Relaxed structures: Gd on InP(001)

The contact is strained to fit the semiconductor's face, in one or more orientations, and the learned potential PET-MAD chose the terminations. DFT then relaxed each cell, with the semiconductor's middle held.

A periodic cell with two interfaces (Gd39In48P57), relaxed in r2SCAN:
144
Lattice="4.1745 4.1745 0 -12.5235 12.5235 0 -1.9255 3.0476 36.3057" pbc="T T T"
P 0 2.087 0
P -4.174 6.262 0
P 0 6.262 0
P -8.349 10.436 0
P -4.175 10.436 0
P -8.349 14.611 0
In -2.087 6.262 1.476
In 2.087 6.262 1.476
In -6.262 10.436 1.476
In -2.087 10.436 1.476
In -10.436 14.611 1.476
In -6.262 14.611 1.476
P -2.087 4.175 2.952
P 2.087 4.175 2.952
P -6.262 8.349 2.952
P -2.087 8.349 2.952
P -10.436 12.524 2.952
P -6.262 12.523 2.952
In 0 4.174 4.428
In -4.174 8.349 4.428
In 0 8.349 4.428
In -8.349 12.523 4.428
In -4.174 12.524 4.428
In -8.349 16.698 4.428
P -0.048 2.034 5.845
P -8.382 10.47 5.91
P -4.106 10.48 5.888
P -8.423 14.606 5.935
P -0.019 6.233 5.953
P -4.055 6.304 5.984
In -1.991 5.17 7.283
In -6.241 10.677 7.277
In -2.039 2.273 7.431
In -6.209 6.512 7.361
In -10.554 14.543 7.399
In -6.322 14.71 7.384
P -5.823 8.684 8.69
In 0.861 4.257 8.896
P -6.086 12.65 8.94
P -10.661 12.492 9.015
Gd -3.375 7.467 9.377
P -1.281 9.331 9.427
P -1.27 5.558 10.113
Gd 0.79 7.665 10.183
In -8.26 12.268 10.274
In -7.583 9.124 10.498
Gd -12.914 13.432 10.826
In -4.916 10.749 10.943
P -10.732 15.508 10.877
Gd -6.357 14.659 11.087
P -4.02 8.166 11.958
Gd -1.887 10.201 11.995
In -2.774 5.902 12.372
P 2.064 6.565 12.518
Gd 0.149 4.404 12.552
Gd -9.674 14.217 12.988
P -7.602 16.318 12.961
Gd -7.16 11.187 13.24
P -5.089 13.3 13.194
Gd 0.206 7.926 14.42
Gd -3.963 7.987 14.67
Gd -13.286 13.77 14.722
P -11.083 15.725 14.792
P -1.834 9.927 14.933
P -8.42 12.868 15.038
In -1.684 5.573 15.086
Gd -6.337 14.998 15.056
Gd -3.691 12.041 15.176
P -5.887 9.942 15.38
Gd 0.529 4.622 16.991
Gd -9.655 14.475 16.957
Gd -6.923 11.955 17.175
Gd -1.713 7.218 17.578
Gd -4.303 9.776 17.622
Gd -5.163 6.317 17.772
Gd -2.611 3.769 18.115
Gd -12.791 13.443 18.413
Gd -7.679 8.864 18.629
Gd -10.317 11.086 18.824
Gd -3.211 8.36 20.116
Gd -10.998 15.803 20.225
Gd -5.778 11.151 20.543
Gd -8.433 13.412 20.567
Gd -0.831 5.592 20.682
In 2.393 6.46 20.856
Gd 0.114 8.87 21.529
Gd -6.404 7.521 22.025
P -4.323 9.65 22.265
Gd -11.964 12.678 22.256
P -9.841 14.759 22.49
Gd -9.194 10.249 22.594
P -7.037 12.319 22.718
In -3.008 7.491 23.086
P -1.596 4.304 23.175
In -0.105 6.509 23.663
P -5.011 5.812 23.797
Gd -11.565 15.968 24.144
P -7.437 8.896 24.189
In -9.891 18.481 24.317
Gd -5.406 10.905 24.458
P -10.677 11.691 24.531
Gd -8.437 13.624 24.773
Gd -2.974 4.817 25.658
Gd -6.039 7.253 25.836
In -2.919 8.502 25.844
In -5.075 13.741 26.092
P -0.897 6.876 26.221
P -9.986 15.448 26.428
Gd -11.905 13.138 26.53
P -1.094 2.897 26.819
Gd 0.83 5.097 27.317
P -4.221 11.425 27.329
P -8.489 11.745 27.282
P -4.029 6.783 27.627
In -1.694 7.223 28.844
In -6.374 11.396 28.793
In -6.249 7.187 29.022
In -10.44 11.403 29.027
In -9.272 15.459 28.963
In 1.627 7.369 29.132
P -10.275 17.577 30.285
P -1.894 5.212 30.444
P -6.131 9.344 30.371
P -1.937 9.256 30.412
P -6.101 13.43 30.395
P -10.242 13.556 30.401
In -4.013 5.135 31.878
In 0.162 5.135 31.878
In -8.187 9.309 31.878
In -4.013 9.309 31.878
In -12.362 13.484 31.878
In -8.187 13.484 31.878
P -4.013 7.222 33.354
P 0.162 7.222 33.354
P -8.187 11.397 33.354
P -4.013 11.397 33.354
P -12.362 15.571 33.354
P -8.187 15.571 33.354
In -1.925 3.048 34.83
In -6.1 7.222 34.83
In -1.925 7.222 34.83
In -10.274 11.397 34.83
In -6.1 11.397 34.83
In -10.274 15.571 34.83

A periodic cell with two interfaces (Gd43In48P55), relaxed in r2SCAN:
146
Lattice="4.1745 8.349 0 -8.349 8.349 0 -0.7814 7.6256 36.8406" pbc="T T T"
P 0 2.087 0
P -4.174 6.262 0
P 0 6.262 0
P -4.175 10.436 0
P 0 10.436 0
P -4.175 14.611 0
In -2.087 6.262 1.476
In 2.087 6.262 1.476
In -6.262 10.436 1.476
In -2.087 10.436 1.476
In 2.087 10.436 1.476
In -2.087 14.611 1.476
P -2.087 4.174 2.952
P -6.262 8.349 2.952
P -2.087 8.349 2.952
P 2.087 8.349 2.952
P -6.262 12.523 2.952
P -2.087 12.523 2.952
In 0 4.174 4.428
In -4.174 8.349 4.428
In 0 8.349 4.428
In -4.174 12.524 4.428
In 0 12.523 4.428
In -4.174 16.698 4.428
P -0.018 10.456 5.831
P 0.066 2.073 5.896
P -4.084 6.257 5.909
P -0.042 6.268 5.861
P -4.229 10.407 5.936
P -4.206 14.61 6.016
In 2.099 10.579 7.239
In -2.09 10.322 7.311
In -1.983 14.539 7.351
In -2.041 6.222 7.498
In 1.959 6.267 7.501
In -6.256 10.291 7.57
P 1.726 8.594 8.726
P -1.779 12.434 8.882
P -1.668 8.346 8.95
P -2.037 4.099 9.074
P -5.585 8.101 9.071
In -7.421 12.448 9.179
In -4.238 12.064 9.459
Gd -0.001 10.421 10.145
P -5.091 14.469 10.297
In -4.692 17.068 10.356
Gd 0.359 6.889 10.613
Gd -6.151 10.11 10.792
Gd -2.413 14.528 10.794
Gd -3.312 8.375 11.118
In 0.777 13.667 11.095
Gd -0.75 3.359 11.719
P -3.73 10.993 11.918
Gd -5.466 13.173 12.643
In 1.765 8.999 12.684
P 0.836 11.598 12.777
P 0.249 5.549 13.17
P -7.007 10.731 13.306
In -1.055 8.753 13.391
Gd -1.794 11.936 13.557
P -3.04 14.405 13.554
P -3.51 7.822 13.85
Gd -2.251 5.486 14.242
Gd -4.035 16.869 14.356
Gd -4.62 10.205 14.556
Gd 1.136 7.174 15.244
Gd 0.877 10.497 15.543
Gd -7.862 12.138 15.476
Gd -1.146 15.009 15.49
Gd -4.324 13.544 15.954
Gd -2.101 8.27 16.444
Gd -2.247 17.757 17.313
Gd -2.137 11.496 17.518
Gd 0.859 13.528 17.785
Gd 0.036 5.81 18.255
Gd -5.247 15.956 18.294
Gd 2.942 11.015 18.459
Gd -5.806 12.248 18.774
Gd -2.142 14.676 18.892
Gd -0.087 9.029 19.466
Gd -3.749 8.959 19.57
In -0.58 12.193 20.36
Gd -3.035 17.846 20.525
P -8.166 12.304 20.66
Gd -1.909 6.026 20.902
P -3.851 15.223 21.006
Gd -6.606 14.624 21.282
Gd -3.693 12.433 21.62
Gd 2.022 10.932 21.969
Gd -1.171 15.268 22.133
P -4.722 9.787 22.381
P 0.789 8.513 22.616
Gd -1.94 9.172 22.778
Gd -6.978 11.328 23.195
In -0.717 12.24 23.333
Gd -4.666 16.324 23.612
P -5.573 13.514 23.831
In 1.297 14.55 23.994
P -5.152 19.183 24.439
P -2.523 14.517 24.566
Gd -7.952 14.879 24.564
Gd -3.432 11.72 24.876
Gd -1.234 16.911 25.214
Gd 0.727 10.249 25.375
In -2.258 8.811 25.836
P -6.203 16.375 26.037
In 2.461 13.744 26.559
Gd -4.444 14.357 26.678
Gd -0.819 13.881 26.764
Gd -4.305 18.303 26.932
P -2.52 16.164 27.643
P -2.83 12.005 27.657
P 1.394 11.663 27.808
P -6.892 12.187 27.839
In -7.436 14.839 27.824
P 1.164 15.768 27.902
In -0.776 11.777 29.359
In -4.862 11.859 29.367
In -5.056 15.926 29.394
In -0.937 7.663 29.452
In -0.825 16.073 29.53
In -4.885 20.279 29.499
P -0.8 9.749 30.902
P -0.786 13.884 30.896
P -4.934 18.065 30.866
P -0.759 18.161 30.929
P -4.92 13.879 30.973
P -4.991 22.29 31.001
In -2.869 9.713 32.413
In -7.043 13.887 32.413
In -2.869 13.887 32.413
In 1.306 13.887 32.413
In -7.043 18.062 32.413
In -2.869 18.062 32.413
P -2.869 11.8 33.889
P 1.306 11.8 33.889
P -7.043 15.975 33.889
P -2.869 15.975 33.889
P 1.306 15.975 33.889
P -2.869 20.149 33.889
In -0.781 7.626 35.365
In -4.956 11.8 35.365
In -0.781 11.8 35.365
In -4.956 15.975 35.365
In -0.781 15.975 35.365
In -4.956 20.149 35.365
